Relaxed surfaces of VTiO4 (C2/m)

Miller indices refer to the conventional cell with roughly a = 12.2 Å, b = 3.7 Å, c = 6.5 Å, beta = 107.0°. A slab's termination, or an adsorbate's site, needn't be the most stable one. Unless it was free, the lattice is the bulk crystal's, which may come from another functional.

A (001) slab (32 O, 8 Ti and 8 V atoms, net moment 8 μB), relaxed in r2SCAN+U:
48
Lattice="1.8265 6.1446 0 -7.3061 0 0 0 0 25.5309" pbc="T T F"
O -0.097 1.172 7.32
O -3.461 0.953 7.412
O -0.003 4.745 7.415
O -3.673 5.216 7.476
O -5.354 3.258 7.683
O -1.954 3.306 7.667
V -0.037 2.789 7.834
V -3.701 2.576 7.937
Ti -1.895 5.261 7.915
Ti -5.494 5.371 7.924
O -0.009 2.667 9.639
O -5.547 5.52 9.628
O -3.672 2.538 9.72
O -1.855 5.4 9.734
Ti 0.002 2.801 11.394
Ti -3.689 2.717 11.482
O -3.739 4.898 11.544
V -1.806 5.218 11.47
O 0.034 4.849 11.557
V -5.454 5.316 11.555
O -5.491 3.174 11.838
O -1.845 3.275 11.81
O -3.619 0.931 11.981
O -0.048 0.985 11.967
O -5.508 5.211 13.591
O -1.864 5.192 13.574
O -3.656 2.921 13.71
O -0.009 2.931 13.742
V -3.504 0.858 13.998
V 0.146 0.888 14.008
O -5.479 1.254 13.991
O -1.829 1.263 14.032
Ti -5.483 3.415 14.144
Ti -1.828 3.416 14.162
O -3.682 0.661 15.873
O -0.001 0.673 15.876
O -5.476 3.534 15.873
O -1.848 3.557 15.887
Ti -3.671 0.871 17.599
Ti -0.017 0.87 17.602
V -5.483 3.424 17.696
V -1.83 3.433 17.704
O -0.02 2.858 17.847
O -3.667 2.851 17.856
O -5.501 1.274 18.1
O -1.845 1.256 18.087
O -5.497 5.042 18.175
O -1.856 5.049 18.183

A (001) slab (32 O, 8 Ti and 8 V atoms, net moment 8 μB), relaxed in r2SCAN+U:
48
Lattice="1.8265 6.1446 0 -7.3061 0 0 0 0 25.5309" pbc="T T F"
O -0.057 1.144 6.099
O -3.586 0.977 6.237
O -0.026 4.773 6.214
O -3.661 5.052 6.334
O -1.939 3.247 6.363
O -5.398 3.261 6.394
V -0.025 2.776 6.59
V -3.663 2.739 6.68
Ti -5.49 5.358 6.699
Ti -1.851 5.365 6.681
O -0.018 2.679 8.391
O -5.557 5.518 8.399
O -3.667 2.597 8.461
O -1.814 5.44 8.512
Ti -3.682 2.733 10.228
Ti 0.008 2.804 10.158
V -1.813 5.232 10.232
O 0.047 4.844 10.341
O -3.736 4.885 10.311
V -5.461 5.326 10.316
O -5.489 3.155 10.592
O -1.841 3.273 10.568
O -3.628 0.938 10.74
O -0.044 0.987 10.728
O -1.854 5.192 12.339
O -5.491 5.211 12.354
O -3.653 2.941 12.474
O -0.005 2.952 12.502
V -3.513 0.843 12.757
V 0.135 0.873 12.776
O -5.483 1.277 12.76
O -1.829 1.285 12.781
Ti -5.482 3.401 12.912
Ti -1.828 3.401 12.929
O -3.673 0.648 14.63
O -0.016 0.656 14.635
O -5.479 3.522 14.644
O -1.848 3.533 14.656
Ti -3.672 0.844 16.359
Ti -0.019 0.847 16.364
V -5.492 3.412 16.462
V -1.842 3.414 16.472
O -3.671 2.848 16.642
O -0.018 2.851 16.635
O -5.499 1.254 16.832
O -1.846 1.253 16.834
O -5.498 5.039 16.937
O -1.847 5.041 16.947

A (001) slab with OH added as an adsorbate (1 H, 33 O, 8 Ti and 8 V atoms, net moment 7 μB), relaxed in r2SCAN+U with the first 14 atoms held:
50
Lattice="1.8265 6.1446 0 -7.3061 0 0 0 0 25.5309" pbc="T T F"
O -0.057 1.144 6.099
O -3.586 0.977 6.237
O -0.026 4.773 6.214
O -3.661 5.052 6.334
O -1.939 3.247 6.363
O -5.398 3.261 6.394
V -0.025 2.776 6.59
V -3.663 2.739 6.68
Ti -5.49 5.358 6.699
Ti -1.851 5.365 6.681
O -0.018 2.679 8.391
O -5.557 5.518 8.399
O -3.667 2.597 8.461
O -1.814 5.44 8.512
Ti -3.691 2.752 10.225
Ti 0.014 2.822 10.152
V -1.807 5.24 10.231
O -3.728 4.914 10.303
O 0.04 4.869 10.339
V -5.455 5.314 10.335
O -5.486 3.195 10.553
O -1.84 3.292 10.584
O -3.637 0.958 10.737
O -0.024 1.001 10.722
O -1.856 5.218 12.34
O -5.486 5.231 12.363
O -3.654 2.946 12.478
O 0.004 2.959 12.513
V -3.491 0.892 12.73
V 0.161 0.911 12.732
O -1.821 1.285 12.746
O -5.467 1.274 12.788
Ti -1.822 3.441 12.898
Ti -5.474 3.434 13.021
O -3.621 0.692 14.637
O -0.068 0.733 14.599
O -1.867 3.577 14.638
O -5.459 3.528 14.71
Ti -3.685 0.896 16.341
Ti 0.004 0.985 16.294
V -1.849 3.458 16.439
O 0.057 2.958 16.49
O -3.754 2.946 16.56
O -5.499 1.113 16.78
V -5.494 3.512 16.755
O -5.582 5.155 16.829
O -1.847 1.456 16.861
O -1.782 5.061 16.961
O -5.522 3.231 18.546
H -5.682 4.027 19.063

A (001) slab with OH added as an adsorbate (1 H, 33 O, 8 Ti and 8 V atoms, net moment 7 μB), relaxed in r2SCAN+U with the first 14 atoms held:
50
Lattice="1.8265 6.1446 0 -7.3061 0 0 0 0 25.5309" pbc="T T F"
O -0.057 1.144 6.099
O -3.586 0.977 6.237
O -0.026 4.773 6.214
O -3.661 5.052 6.334
O -1.939 3.247 6.363
O -5.398 3.261 6.394
V -0.025 2.776 6.59
V -3.663 2.739 6.68
Ti -5.49 5.358 6.699
Ti -1.851 5.365 6.681
O -0.018 2.679 8.391
O -5.557 5.518 8.399
O -3.667 2.597 8.461
O -1.814 5.44 8.512
Ti -3.695 2.747 10.226
Ti 0.011 2.81 10.156
V -1.826 5.233 10.229
O -3.734 4.885 10.312
O 0.041 4.854 10.344
V -5.472 5.31 10.326
O -5.494 3.167 10.549
O -1.843 3.275 10.58
O -3.652 0.944 10.741
O -0.031 0.987 10.723
O -1.85 5.199 12.337
O -5.483 5.216 12.36
O -3.66 2.951 12.487
O 0 2.963 12.513
V -3.508 0.86 12.73
V 0.145 0.883 12.736
O -1.833 1.295 12.741
O -5.478 1.279 12.786
Ti -1.829 3.41 12.907
Ti -5.483 3.409 13.026
O -3.627 0.652 14.628
O -0.083 0.712 14.596
O -1.866 3.542 14.65
O -5.484 3.497 14.719
Ti -3.692 0.843 16.336
Ti -0.006 0.944 16.296
V -1.861 3.42 16.448
O 0.047 2.933 16.538
O -3.756 2.928 16.561
O -5.5 1.091 16.751
O -1.858 1.418 16.847
V -5.493 3.487 16.755
O -5.592 5.139 16.827
O -1.794 5.035 16.961
O -5.483 3.206 18.547
H -5.862 3.932 19.054

A (001) slab with O added as an adsorbate (33 O, 8 Ti and 8 V atoms, net moment 6 μB), relaxed in r2SCAN+U with the first 14 atoms held:
49
Lattice="1.8265 6.1446 0 -7.3061 0 0 0 0 25.5309" pbc="T T F"
O -0.057 1.144 6.099
O -3.586 0.977 6.237
O -0.026 4.773 6.214
O -3.661 5.052 6.334
O -1.939 3.247 6.363
O -5.398 3.261 6.394
V -0.025 2.776 6.59
V -3.663 2.739 6.68
Ti -5.49 5.358 6.699
Ti -1.851 5.365 6.681
O -0.018 2.679 8.391
O -5.557 5.518 8.399
O -3.667 2.597 8.461
O -1.814 5.44 8.512
Ti -3.703 2.756 10.223
Ti 0.016 2.802 10.157
V -1.831 5.242 10.227
O -3.732 4.884 10.315
O 0.036 4.86 10.349
V -5.481 5.311 10.336
O -5.496 3.172 10.526
O -1.844 3.278 10.609
O -3.656 0.948 10.737
O -0.033 0.99 10.715
O -5.484 5.221 12.365
O -1.851 5.198 12.359
O -3.647 2.962 12.499
O -0.015 2.974 12.517
V -3.521 0.88 12.73
O -1.837 1.295 12.742
V 0.14 0.871 12.754
O -5.479 1.302 12.761
Ti -1.822 3.414 12.852
Ti -5.487 3.402 13.084
O -3.671 0.697 14.609
O -0.051 0.728 14.592
O -5.497 3.464 14.744
O -1.839 3.532 14.68
Ti -0.026 0.841 16.323
Ti -3.69 0.895 16.319
V -1.847 3.439 16.396
O -5.509 1.315 16.732
O -1.864 1.285 16.738
O -3.601 2.951 16.699
O -0.121 2.98 16.734
O -5.505 5.176 16.847
O -1.873 5.052 16.856
V -5.516 3.434 17.016
O -5.496 3.288 18.578

A (001) slab with O2H added as an adsorbate (1 H, 34 O, 8 Ti and 8 V atoms, net moment 7 μB), relaxed in r2SCAN+U with the first 14 atoms held:
51
Lattice="1.8265 6.1446 0 -7.3061 0 0 0 0 25.5309" pbc="T T F"
O -0.057 1.144 6.099
O -3.586 0.977 6.237
O -0.026 4.773 6.214
O -3.661 5.052 6.334
O -1.939 3.247 6.363
O -5.398 3.261 6.394
V -0.025 2.776 6.59
V -3.663 2.739 6.68
Ti -5.49 5.358 6.699
Ti -1.851 5.365 6.681
O -0.018 2.679 8.391
O -5.557 5.518 8.399
O -3.667 2.597 8.461
O -1.814 5.44 8.512
Ti -3.686 2.747 10.225
Ti 0.015 2.823 10.154
V -1.801 5.242 10.233
O -3.727 4.917 10.304
O 0.043 4.869 10.336
V -5.448 5.317 10.329
O -5.482 3.197 10.564
O -1.839 3.293 10.58
O -3.641 0.96 10.738
O -0.017 1.002 10.719
O -1.849 5.219 12.334
O -5.487 5.231 12.361
O -3.654 2.952 12.495
O 0.014 2.959 12.492
V -3.487 0.886 12.746
V 0.162 0.918 12.734
O -1.819 1.303 12.726
O -5.464 1.274 12.802
Ti -1.814 3.439 12.902
Ti -5.474 3.443 12.992
O -3.579 0.663 14.633
O -0.105 0.74 14.588
O -1.805 3.584 14.633
O -5.49 3.55 14.699
Ti -3.681 0.9 16.343
Ti -0.015 0.954 16.293
O -3.743 2.93 16.443
V -1.837 3.448 16.44
O 0.069 2.932 16.556
O -5.506 1.079 16.686
V -5.483 3.514 16.652
O -5.637 5.151 16.832
O -1.848 1.456 16.876
O -1.795 5.041 16.974
O -5.248 3.253 18.482
O -4.482 2.144 18.915
H -3.997 2.552 19.647

A (001) slab with O2H added as an adsorbate (1 H, 34 O, 8 Ti and 8 V atoms, net moment 7 μB), relaxed in r2SCAN+U with the first 14 atoms held:
51
Lattice="1.8265 6.1446 0 -7.3061 0 0 0 0 25.5309" pbc="T T F"
O -0.057 1.144 6.099
O -3.586 0.977 6.237
O -0.026 4.773 6.214
O -3.661 5.052 6.334
O -1.939 3.247 6.363
O -5.398 3.261 6.394
V -0.025 2.776 6.59
V -3.663 2.739 6.68
Ti -5.49 5.358 6.699
Ti -1.851 5.365 6.681
O -0.018 2.679 8.391
O -5.557 5.518 8.399
O -3.667 2.597 8.461
O -1.814 5.44 8.512
Ti -3.689 2.748 10.226
Ti 0.012 2.823 10.152
V -1.804 5.239 10.233
O -3.728 4.915 10.304
O 0.041 4.869 10.337
V -5.451 5.316 10.333
O -5.485 3.195 10.562
O -1.841 3.292 10.58
O -3.641 0.956 10.735
O -0.022 1.003 10.716
O -1.853 5.213 12.345
O -5.488 5.232 12.362
O -3.655 2.95 12.488
O 0.005 2.961 12.503
V -3.492 0.888 12.735
V 0.159 0.92 12.731
O -1.822 1.293 12.727
O -5.466 1.273 12.783
Ti -1.822 3.436 12.915
Ti -5.477 3.439 12.998
O -3.601 0.687 14.627
O -0.081 0.77 14.587
O -5.488 3.531 14.7
O -1.843 3.546 14.655
Ti -3.683 0.874 16.337
Ti 0.01 0.946 16.296
V -1.872 3.436 16.467
O -3.763 2.95 16.58
O 0.075 2.948 16.579
O -5.487 1.066 16.723
V -5.517 3.534 16.681
O -5.558 5.194 16.809
O -1.847 1.461 16.857
O -1.778 5.053 16.943
O -5.59 3.206 18.501
O -4.483 3.795 19.176
H -4.578 3.371 20.04

A (001) slab with O2H added as an adsorbate (1 H, 34 O, 8 Ti and 8 V atoms, net moment 7 μB), relaxed in r2SCAN+U with the first 14 atoms held:
51
Lattice="1.8265 6.1446 0 -7.3061 0 0 0 0 25.5309" pbc="T T F"
O -0.057 1.144 6.099
O -3.586 0.977 6.237
O -0.026 4.773 6.214
O -3.661 5.052 6.334
O -1.939 3.247 6.363
O -5.398 3.261 6.394
V -0.025 2.776 6.59
V -3.663 2.739 6.68
Ti -5.49 5.358 6.699
Ti -1.851 5.365 6.681
O -0.018 2.679 8.391
O -5.557 5.518 8.399
O -3.667 2.597 8.461
O -1.814 5.44 8.512
Ti -3.691 2.749 10.226
Ti 0.011 2.822 10.152
V -1.81 5.238 10.232
O -3.729 4.91 10.304
O 0.041 4.869 10.338
V -5.457 5.315 10.331
O -5.487 3.194 10.564
O -1.841 3.291 10.581
O -3.643 0.956 10.736
O -0.021 1.003 10.715
O -1.855 5.213 12.346
O -5.486 5.231 12.361
O -3.656 2.95 12.488
O 0.004 2.963 12.506
V -3.491 0.887 12.735
V 0.16 0.919 12.73
O -1.822 1.295 12.728
O -5.466 1.278 12.787
Ti -1.824 3.436 12.914
Ti -5.477 3.44 13
O -3.598 0.688 14.627
O -0.081 0.762 14.585
O -5.486 3.545 14.702
O -1.854 3.552 14.655
Ti -3.675 0.864 16.34
Ti 0.02 0.956 16.293
V -1.854 3.433 16.465
O -3.762 2.945 16.585
O 0.082 2.944 16.552
O -5.479 1.051 16.722
V -5.495 3.538 16.689
O -5.545 5.19 16.825
O -1.84 1.459 16.856
O -1.765 5.05 16.952
O -5.675 3.181 18.496
O -4.543 3.74 19.179
H -4.988 4.111 19.954

A (001) slab with O2H added as an adsorbate (1 H, 34 O, 8 Ti and 8 V atoms, net moment 7 μB), relaxed in r2SCAN+U with the first 14 atoms held:
51
Lattice="1.8265 6.1446 0 -7.3061 0 0 0 0 25.5309" pbc="T T F"
O -0.057 1.144 6.099
O -3.586 0.977 6.237
O -0.026 4.773 6.214
O -3.661 5.052 6.334
O -1.939 3.247 6.363
O -5.398 3.261 6.394
V -0.025 2.776 6.59
V -3.663 2.739 6.68
Ti -5.49 5.358 6.699
Ti -1.851 5.365 6.681
O -0.018 2.679 8.391
O -5.557 5.518 8.399
O -3.667 2.597 8.461
O -1.814 5.44 8.512
Ti -3.688 2.745 10.226
Ti 0.013 2.822 10.152
V -1.8 5.238 10.232
O -3.727 4.917 10.303
O 0.041 4.866 10.336
V -5.447 5.314 10.329
O -5.482 3.195 10.563
O -1.841 3.291 10.58
O -3.638 0.955 10.737
O -0.024 1.001 10.716
O -1.852 5.212 12.341
O -5.487 5.231 12.362
O -3.656 2.951 12.493
O 0.009 2.96 12.495
V -3.491 0.881 12.741
V 0.162 0.919 12.727
O -1.823 1.292 12.732
O -5.464 1.275 12.784
Ti -1.819 3.433 12.909
Ti -5.476 3.44 12.996
O -3.61 0.654 14.629
O -0.076 0.781 14.586
O -1.826 3.544 14.647
O -5.493 3.543 14.703
Ti -3.702 0.848 16.341
Ti -0.002 0.943 16.297
O -3.79 2.911 16.515
V -1.888 3.412 16.457
O 0.074 2.926 16.636
O -5.509 0.974 16.742
V -5.519 3.561 16.672
O -5.705 5.198 16.801
O -1.868 1.453 16.863
O -1.8 5.018 16.962
O -5.211 3.201 18.454
H 0.315 3.198 19.078
O 1.059 3.806 19.225

A (001) slab with O2H added as an adsorbate (1 H, 34 O, 8 Ti and 8 V atoms, net moment 7 μB), relaxed in r2SCAN+U with the first 14 atoms held:
51
Lattice="1.8265 6.1446 0 -7.3061 0 0 0 0 25.5309" pbc="T T F"
O -0.057 1.144 6.099
O -3.586 0.977 6.237
O -0.026 4.773 6.214
O -3.661 5.052 6.334
O -1.939 3.247 6.363
O -5.398 3.261 6.394
V -0.025 2.776 6.59
V -3.663 2.739 6.68
Ti -5.49 5.358 6.699
Ti -1.851 5.365 6.681
O -0.018 2.679 8.391
O -5.557 5.518 8.399
O -3.667 2.597 8.461
O -1.814 5.44 8.512
Ti -3.699 2.755 10.222
Ti 0.016 2.811 10.153
V -1.812 5.246 10.228
O -3.728 4.908 10.304
O 0.036 4.872 10.343
V -5.462 5.312 10.343
O -5.489 3.196 10.543
O -1.841 3.292 10.609
O -3.647 0.958 10.729
O -0.026 1 10.712
O -5.481 5.226 12.37
O -1.858 5.214 12.358
O -3.647 2.956 12.498
O -0.006 2.971 12.521
V -3.498 0.906 12.731
V 0.155 0.902 12.749
O -1.822 1.291 12.722
O -5.471 1.298 12.763
Ti -1.816 3.441 12.855
Ti -5.48 3.425 13.062
O -3.634 0.722 14.601
O -0.057 0.754 14.584
O -5.487 3.495 14.742
O -1.846 3.539 14.664
Ti -3.668 0.907 16.319
Ti -0.011 0.892 16.312
V -1.839 3.446 16.398
O -5.484 1.326 16.689
O -3.568 2.946 16.714
O -0.115 2.975 16.691
O -1.847 1.287 16.761
V -5.508 3.494 16.816
O -1.857 5.061 16.844
O -5.477 5.216 16.841
O -5.444 3.243 18.627
O 0.72 3.781 19.306
H 0.746 3.249 20.114

A (001) slab with O2H added as an adsorbate (1 H, 34 O, 8 Ti and 8 V atoms, net moment 7 μB), relaxed in r2SCAN+U with the first 14 atoms held:
51
Lattice="1.8265 6.1446 0 -7.3061 0 0 0 0 25.5309" pbc="T T F"
O -0.057 1.144 6.099
O -3.586 0.977 6.237
O -0.026 4.773 6.214
O -3.661 5.052 6.334
O -1.939 3.247 6.363
O -5.398 3.261 6.394
V -0.025 2.776 6.59
V -3.663 2.739 6.68
Ti -5.49 5.358 6.699
Ti -1.851 5.365 6.681
O -0.018 2.679 8.391
O -5.557 5.518 8.399
O -3.667 2.597 8.461
O -1.814 5.44 8.512
Ti -3.689 2.746 10.226
Ti 0.012 2.821 10.152
V -1.806 5.236 10.232
O -3.728 4.911 10.303
O 0.041 4.867 10.337
V -5.453 5.316 10.332
O -5.486 3.192 10.565
O -1.84 3.289 10.581
O -3.641 0.953 10.737
O -0.023 1.002 10.718
O -1.853 5.211 12.346
O -5.487 5.231 12.358
O -3.655 2.947 12.483
O 0.005 2.959 12.513
V -3.492 0.884 12.738
V 0.161 0.918 12.734
O -1.823 1.289 12.733
O -5.465 1.274 12.787
Ti -1.824 3.433 12.916
Ti -5.474 3.44 12.996
O -3.606 0.678 14.632
O -0.078 0.756 14.588
O -1.867 3.544 14.655
O -5.461 3.553 14.697
Ti -3.692 0.841 16.345
Ti 0.002 0.942 16.298
O 0.079 2.924 16.541
V -1.844 3.416 16.466
O -3.787 2.933 16.59
O -5.496 0.986 16.74
V -5.497 3.546 16.671
O -5.692 5.188 16.82
O -1.863 1.458 16.865
O -1.776 5.03 16.96
O -5.419 3.194 18.485
O 0.759 3.732 19.17
H 0.826 3.243 20.003

A (001) slab with O2H added as an adsorbate (1 H, 34 O, 8 Ti and 8 V atoms, net moment 7 μB), relaxed in r2SCAN+U with the first 14 atoms held:
51
Lattice="1.8265 6.1446 0 -7.3061 0 0 0 0 25.5309" pbc="T T F"
O -0.057 1.144 6.099
O -3.586 0.977 6.237
O -0.026 4.773 6.214
O -3.661 5.052 6.334
O -1.939 3.247 6.363
O -5.398 3.261 6.394
V -0.025 2.776 6.59
V -3.663 2.739 6.68
Ti -5.49 5.358 6.699
Ti -1.851 5.365 6.681
O -0.018 2.679 8.391
O -5.557 5.518 8.399
O -3.667 2.597 8.461
O -1.814 5.44 8.512
Ti -3.692 2.743 10.227
Ti 0.011 2.811 10.155
V -1.826 5.231 10.229
O -3.735 4.885 10.312
O 0.042 4.854 10.345
V -5.47 5.313 10.324
O -5.493 3.166 10.561
O -1.843 3.275 10.577
O -3.655 0.941 10.739
O -0.029 0.989 10.72
O -1.849 5.194 12.343
O -5.483 5.217 12.359
O -3.66 2.953 12.486
O 0 2.965 12.517
V -3.51 0.853 12.736
V 0.143 0.886 12.738
O -1.835 1.299 12.73
O -5.477 1.281 12.788
Ti -1.831 3.405 12.922
Ti -5.481 3.411 13.003
O -3.613 0.644 14.626
O -0.097 0.723 14.587
O -5.473 3.511 14.706
O -1.872 3.518 14.664
Ti -3.698 0.81 16.34
Ti -0.015 0.905 16.299
V -1.861 3.391 16.47
O -3.781 2.916 16.597
O 0.058 2.914 16.568
O -5.506 1.009 16.718
V -5.508 3.505 16.678
O -5.671 5.159 16.817
O -1.869 1.419 16.854
O -1.794 5.014 16.957
O -5.411 3.173 18.497
O 0.773 3.714 19.187
H 0.929 3.343 20.066

A (001) slab with O2H added as an adsorbate (1 H, 34 O, 8 Ti and 8 V atoms, net moment 7 μB), relaxed in r2SCAN+U with the first 14 atoms held:
51
Lattice="1.8265 6.1446 0 -7.3061 0 0 0 0 25.5309" pbc="T T F"
O -0.057 1.144 6.099
O -3.586 0.977 6.237
O -0.026 4.773 6.214
O -3.661 5.052 6.334
O -1.939 3.247 6.363
O -5.398 3.261 6.394
V -0.025 2.776 6.59
V -3.663 2.739 6.68
Ti -5.49 5.358 6.699
Ti -1.851 5.365 6.681
O -0.018 2.679 8.391
O -5.557 5.518 8.399
O -3.667 2.597 8.461
O -1.814 5.44 8.512
Ti -3.701 2.75 10.224
Ti 0.014 2.801 10.156
V -1.831 5.239 10.228
O -3.733 4.882 10.314
O 0.037 4.856 10.349
V -5.479 5.31 10.332
O -5.497 3.168 10.54
O -1.844 3.275 10.604
O -3.66 0.946 10.734
O -0.032 0.988 10.714
O -5.482 5.213 12.366
O -1.852 5.196 12.352
O -3.654 2.961 12.503
O -0.01 2.975 12.525
V -3.52 0.873 12.733
O -1.836 1.302 12.723
V 0.136 0.872 12.754
O -5.48 1.301 12.766
Ti -1.826 3.411 12.868
Ti -5.488 3.401 13.065
O -3.641 0.68 14.601
O -0.072 0.714 14.58
O -5.499 3.468 14.748
O -1.857 3.524 14.676
Ti -0.021 0.847 16.313
Ti -3.676 0.866 16.32
V -1.853 3.423 16.41
O -5.496 1.283 16.682
O -3.579 2.927 16.713
O -0.123 2.952 16.703
O -1.857 1.253 16.76
V -5.524 3.452 16.811
O -5.484 5.182 16.843
O -1.867 5.04 16.863
O -5.468 3.208 18.625
O 0.713 3.77 19.308
H 0.827 3.361 20.176

A (001) slab with OH added as an adsorbate (1 H, 33 O, 8 Ti and 8 V atoms, net moment 7 μB), relaxed in r2SCAN+U with the first 14 atoms held:
50
Lattice="1.8265 6.1446 0 -7.3061 0 0 0 0 25.5309" pbc="T T F"
O -0.057 1.144 6.099
O -3.586 0.977 6.237
O -0.026 4.773 6.214
O -3.661 5.052 6.334
O -1.939 3.247 6.363
O -5.398 3.261 6.394
V -0.025 2.776 6.59
V -3.663 2.739 6.68
Ti -5.49 5.358 6.699
Ti -1.851 5.365 6.681
O -0.018 2.679 8.391
O -5.557 5.518 8.399
O -3.667 2.597 8.461
O -1.814 5.44 8.512
Ti 0.019 2.767 10.149
Ti -3.695 2.765 10.216
V -1.769 5.248 10.237
O 0.047 4.844 10.335
O -3.738 4.882 10.301
V -5.449 5.367 10.361
O -1.832 3.262 10.624
O -3.603 0.962 10.729
O -0.07 1.004 10.685
O -5.495 3.164 10.65
O -1.832 5.182 12.306
O -5.524 5.231 12.403
O -3.676 2.998 12.47
O -0.014 2.884 12.586
V -3.731 0.848 12.71
O -5.437 1.266 12.77
Ti -1.85 3.345 12.776
O -1.905 1.352 12.852
Ti -5.496 3.444 12.886
V -0.041 0.914 13.114
O -3.692 0.652 14.639
O -1.826 3.733 14.617
O 0.02 0.731 14.74
O -5.507 3.495 14.662
Ti -3.668 0.844 16.323
V -1.862 3.569 16.289
V -5.532 3.327 16.446
O -3.467 2.842 16.578
O -0.247 2.918 16.689
O -1.864 0.793 16.824
O -5.485 1.442 16.841
O -2.039 5.098 16.92
Ti -0.081 0.777 16.994
O -5.407 4.906 17.021
O 0.019 0.917 18.803
H -0.754 0.671 19.32

A (001) slab with OH added as an adsorbate (1 H, 33 O, 8 Ti and 8 V atoms, net moment 7 μB), relaxed in r2SCAN+U with the first 14 atoms held:
50
Lattice="1.8265 6.1446 0 -7.3061 0 0 0 0 25.5309" pbc="T T F"
O -0.057 1.144 6.099
O -3.586 0.977 6.237
O -0.026 4.773 6.214
O -3.661 5.052 6.334
O -1.939 3.247 6.363
O -5.398 3.261 6.394
V -0.025 2.776 6.59
V -3.663 2.739 6.68
Ti -5.49 5.358 6.699
Ti -1.851 5.365 6.681
O -0.018 2.679 8.391
O -5.557 5.518 8.399
O -3.667 2.597 8.461
O -1.814 5.44 8.512
Ti -3.686 2.747 10.224
Ti 0.006 2.782 10.156
V -1.787 5.234 10.235
O -3.743 4.89 10.32
V -5.453 5.366 10.312
O 0.047 4.858 10.353
O -0.056 0.998 10.644
O -5.492 3.178 10.636
O -1.843 3.278 10.579
O -3.634 0.948 10.744
O -1.848 5.18 12.336
O -5.519 5.282 12.403
O -3.677 2.935 12.487
O -0.023 2.853 12.525
V -3.799 0.843 12.738
O -5.501 1.269 12.774
O -1.853 1.269 12.77
Ti -5.503 3.386 12.887
Ti -1.844 3.379 12.909
V -0.145 0.852 13
O -3.66 0.658 14.606
O -0.05 0.721 14.594
O -5.542 3.521 14.613
O -1.808 3.535 14.639
Ti -3.674 0.892 16.319
V -5.501 3.418 16.438
V -1.835 3.45 16.452
O -3.666 2.867 16.565
O -0.036 2.885 16.732
O -1.87 1.227 16.846
O -5.487 1.285 16.795
O -5.497 5.029 16.908
O -1.881 5.063 16.91
Ti -0.024 0.93 17.098
O 0.02 0.919 18.905
H -0.786 0.801 19.417

A (001) slab with OH added as an adsorbate (1 H, 33 O, 8 Ti and 8 V atoms, net moment 7 μB), relaxed in r2SCAN+U with the first 14 atoms held:
50
Lattice="1.8265 6.1446 0 -7.3061 0 0 0 0 25.5309" pbc="T T F"
O -0.057 1.144 6.099
O -3.586 0.977 6.237
O -0.026 4.773 6.214
O -3.661 5.052 6.334
O -1.939 3.247 6.363
O -5.398 3.261 6.394
V -0.025 2.776 6.59
V -3.663 2.739 6.68
Ti -5.49 5.358 6.699
Ti -1.851 5.365 6.681
O -0.018 2.679 8.391
O -5.557 5.518 8.399
O -3.667 2.597 8.461
O -1.814 5.44 8.512
Ti -0.007 2.775 10.15
Ti -3.67 2.739 10.223
V -1.786 5.232 10.239
O 0.056 4.835 10.332
O -3.747 4.873 10.303
V -5.451 5.382 10.333
O -1.836 3.259 10.574
O -3.627 0.943 10.746
O -0.053 1.006 10.695
O -5.497 3.135 10.668
O -1.824 5.153 12.324
O -5.523 5.226 12.385
O -3.672 3.008 12.461
O -0.011 2.883 12.582
V -3.698 0.811 12.748
Ti -5.488 3.427 12.739
O -5.42 1.262 12.814
O -1.908 1.332 12.8
Ti -1.857 3.348 12.937
V -0.039 0.916 13.085
O -5.48 3.534 14.613
O -3.589 0.626 14.687
O -0.059 0.761 14.72
O -1.861 3.554 14.692
V -5.477 3.454 16.292
Ti -3.635 0.835 16.371
V -1.837 3.443 16.48
O -3.759 2.982 16.631
O -5.447 1.251 16.733
O 0.096 2.954 16.668
O -5.524 5.049 16.776
Ti 0.042 0.928 16.892
O -1.866 1.476 16.882
O -1.779 5.066 17.01
O 0.05 0.825 18.709
H -0.762 0.611 19.177

A (001) slab with OH added as an adsorbate (1 H, 33 O, 8 Ti and 8 V atoms, net moment 7 μB), relaxed in r2SCAN+U with the first 14 atoms held:
50
Lattice="1.8265 6.1446 0 -7.3061 0 0 0 0 25.5309" pbc="T T F"
O -0.057 1.144 6.099
O -3.586 0.977 6.237
O -0.026 4.773 6.214
O -3.661 5.052 6.334
O -1.939 3.247 6.363
O -5.398 3.261 6.394
V -0.025 2.776 6.59
V -3.663 2.739 6.68
Ti -5.49 5.358 6.699
Ti -1.851 5.365 6.681
O -0.018 2.679 8.391
O -5.557 5.518 8.399
O -3.667 2.597 8.461
O -1.814 5.44 8.512
Ti -3.695 2.757 10.218
Ti 0.016 2.768 10.152
V -1.781 5.247 10.234
O 0.048 4.836 10.333
O -3.74 4.875 10.304
V -5.455 5.37 10.352
O -5.497 3.147 10.642
O -1.835 3.257 10.621
O -3.61 0.952 10.738
O -0.07 1.002 10.686
O -1.83 5.17 12.326
O -5.525 5.228 12.388
O -3.674 3.004 12.465
O -0.019 2.881 12.572
V -3.725 0.833 12.726
O -5.435 1.272 12.767
O -1.911 1.338 12.838
Ti -1.855 3.337 12.787
Ti -5.497 3.438 12.872
V -0.036 0.905 13.098
O -5.498 3.513 14.644
O -1.827 3.637 14.644
O -3.7 0.658 14.657
O 0.014 0.736 14.728
Ti -3.675 0.867 16.339
V -1.85 3.489 16.319
V -5.507 3.407 16.429
O -3.557 2.945 16.586
O -0.143 2.966 16.674
O -1.869 1.187 16.791
O -5.474 1.459 16.838
O -5.466 5.014 16.95
O -1.903 5.076 16.883
Ti -0.043 0.881 16.95
O 0.011 0.93 18.767
H -0.778 0.693 19.263
